Relaxed crystal structures

Cs5SiBiAs2 (Pnma), relaxed in r2SCAN:
{"group": "Pnma", "cell": {"a": 14.891, "b": 6.228, "c": 16.204}, "sites": [["Cs", "4c", 0.0542, 0.25, 0.154], ["Cs", "4c", 0.0612, 0.25, 0.4593], ["Cs", "4c", 0.1369, 0.25, 0.6869], ["Cs", "4c", 0.2842, 0.25, 0.3], ["Cs", "4c", 0.36, 0.25, 0.5455], ["Si", "4c", 0.2549, 0.25, 0.9405], ["As", "4c", 0.1046, 0.25, 0.9125], ["As", "4c", 0.3041, 0.25, 0.0735], ["Bi", "4c", 0.3756, 0.25, 0.8188]]}

Cs5SiBiAs2 (P21/m), relaxed in r2SCAN:
{"group": "P2_1/m", "cell": {"a": 9.232, "b": 6.09, "c": 14.229, "beta": 103.54}, "sites": [["Cs", "2e", 0.639, 0.25, 0.0935], ["Cs", "2e", 0.0814, 0.25, 0.0721], ["Cs", "2e", 0.9751, 0.25, 0.356], ["Cs", "2e", 0.4174, 0.25, 0.3289], ["Cs", "2e", 0.3167, 0.25, 0.6172], ["Si", "2e", 0.1493, 0.75, 0.2456], ["As", "2e", 0.8977, 0.75, 0.1844], ["As", "2e", 0.3257, 0.75, 0.1564], ["Bi", "2e", 0.2499, 0.75, 0.4361]]}

Cs4RbSiBiAs2 (P21/m), relaxed in r2SCAN:
{"group": "P2_1/m", "cell": {"a": 9.601, "b": 6.02, "c": 13.53, "beta": 101.22}, "sites": [["Cs", "2e", 0.6589, 0.25, 0.1254], ["Cs", "2e", 0.0835, 0.25, 0.0765], ["Cs", "2e", 0.0056, 0.25, 0.3973], ["Cs", "2e", 0.4165, 0.25, 0.3475], ["Rb", "2e", 0.3426, 0.25, 0.617], ["Si", "2e", 0.1695, 0.75, 0.2834], ["As", "2e", 0.9307, 0.75, 0.2243], ["Bi", "2e", 0.3464, 0.75, 0.1549], ["As", "2e", 0.2771, 0.75, 0.4509]]}

Cs4KSiBiAs2 (P21/m), relaxed in r2SCAN:
{"group": "P2_1/m", "cell": {"a": 9.656, "b": 5.686, "c": 14.001, "beta": 100.9}, "sites": [["Cs", "2e", 0.6712, 0.25, 0.1202], ["Cs", "2e", 0.1102, 0.25, 0.0777], ["Cs", "2e", -0.0004, 0.25, 0.3847], ["K", "2e", 0.4093, 0.25, 0.3542], ["Cs", "2e", 0.3159, 0.25, 0.6095], ["Si", "2e", 0.1873, 0.75, 0.2784], ["As", "2e", 0.9532, 0.75, 0.2114], ["Bi", "2e", 0.3821, 0.75, 0.1684], ["As", "2e", 0.2711, 0.75, 0.4436]]}

Cs4RbSiBiAs2 (P21/m), relaxed in r2SCAN:
{"group": "P2_1/m", "cell": {"a": 9.652, "b": 5.802, "c": 13.969, "beta": 100.99}, "sites": [["Cs", "2e", 0.6671, 0.25, 0.119], ["Cs", "2e", 0.1059, 0.25, 0.0774], ["Cs", "2e", -0.001, 0.25, 0.3817], ["Rb", "2e", 0.4174, 0.25, 0.3557], ["Cs", "2e", 0.3118, 0.25, 0.6109], ["Si", "2e", 0.1814, 0.75, 0.2777], ["As", "2e", 0.9474, 0.75, 0.2097], ["Bi", "2e", 0.3759, 0.75, 0.1667], ["As", "2e", 0.264, 0.75, 0.4436]]}

Cs5SiBiAs2 (P21/m), relaxed in r2SCAN:
{"group": "P2_1/m", "cell": {"a": 9.605, "b": 5.932, "c": 13.993, "beta": 100.82}, "sites": [["Cs", "2e", 0.6599, 0.25, 0.1172], ["Cs", "2e", 0.0997, 0.25, 0.0765], ["Cs", "2e", 0.9963, 0.25, 0.3767], ["Cs", "2e", 0.4252, 0.25, 0.3554], ["Cs", "2e", 0.3079, 0.25, 0.6108], ["Si", "2e", 0.1722, 0.75, 0.2747], ["As", "2e", 0.9376, 0.75, 0.2062], ["Bi", "2e", 0.368, 0.75, 0.1639], ["As", "2e", 0.2536, 0.75, 0.4405]]}

Cs5SiBiAs2 (Pnma), relaxed in r2SCAN:
{"group": "Pnma", "cell": {"a": 15.278, "b": 6.07, "c": 16.455}, "sites": [["Cs", "4c", 0.0512, 0.25, 0.1568], ["Cs", "4c", 0.0643, 0.25, 0.4481], ["Cs", "4c", 0.1144, 0.25, 0.6773], ["Cs", "4c", 0.2717, 0.25, 0.2888], ["Cs", "4c", 0.3429, 0.25, 0.5515], ["Si", "4c", 0.2736, 0.25, 0.9322], ["Bi", "4c", 0.1028, 0.25, 0.9102], ["As", "4c", 0.3159, 0.25, 0.0655], ["As", "4c", 0.3689, 0.25, 0.8244]]}

Cs5SiBiAs2 (Pnma), relaxed in r2SCAN:
{"group": "Pnma", "cell": {"a": 16.91, "b": 5.922, "c": 15.735}, "sites": [["Cs", "4c", 0.0273, 0.25, 0.1293], ["Cs", "4c", 0.0698, 0.25, 0.3991], ["Cs", "4c", 0.0698, 0.25, 0.6474], ["Cs", "4c", 0.2712, 0.25, 0.243], ["Cs", "4c", 0.2914, 0.25, 0.5401], ["Si", "4c", 0.2936, 0.25, 0.8935], ["Bi", "4c", 0.1365, 0.25, 0.8911], ["As", "4c", 0.3604, 0.25, 0.0203], ["As", "4c", 0.3618, 0.25, 0.7679]]}
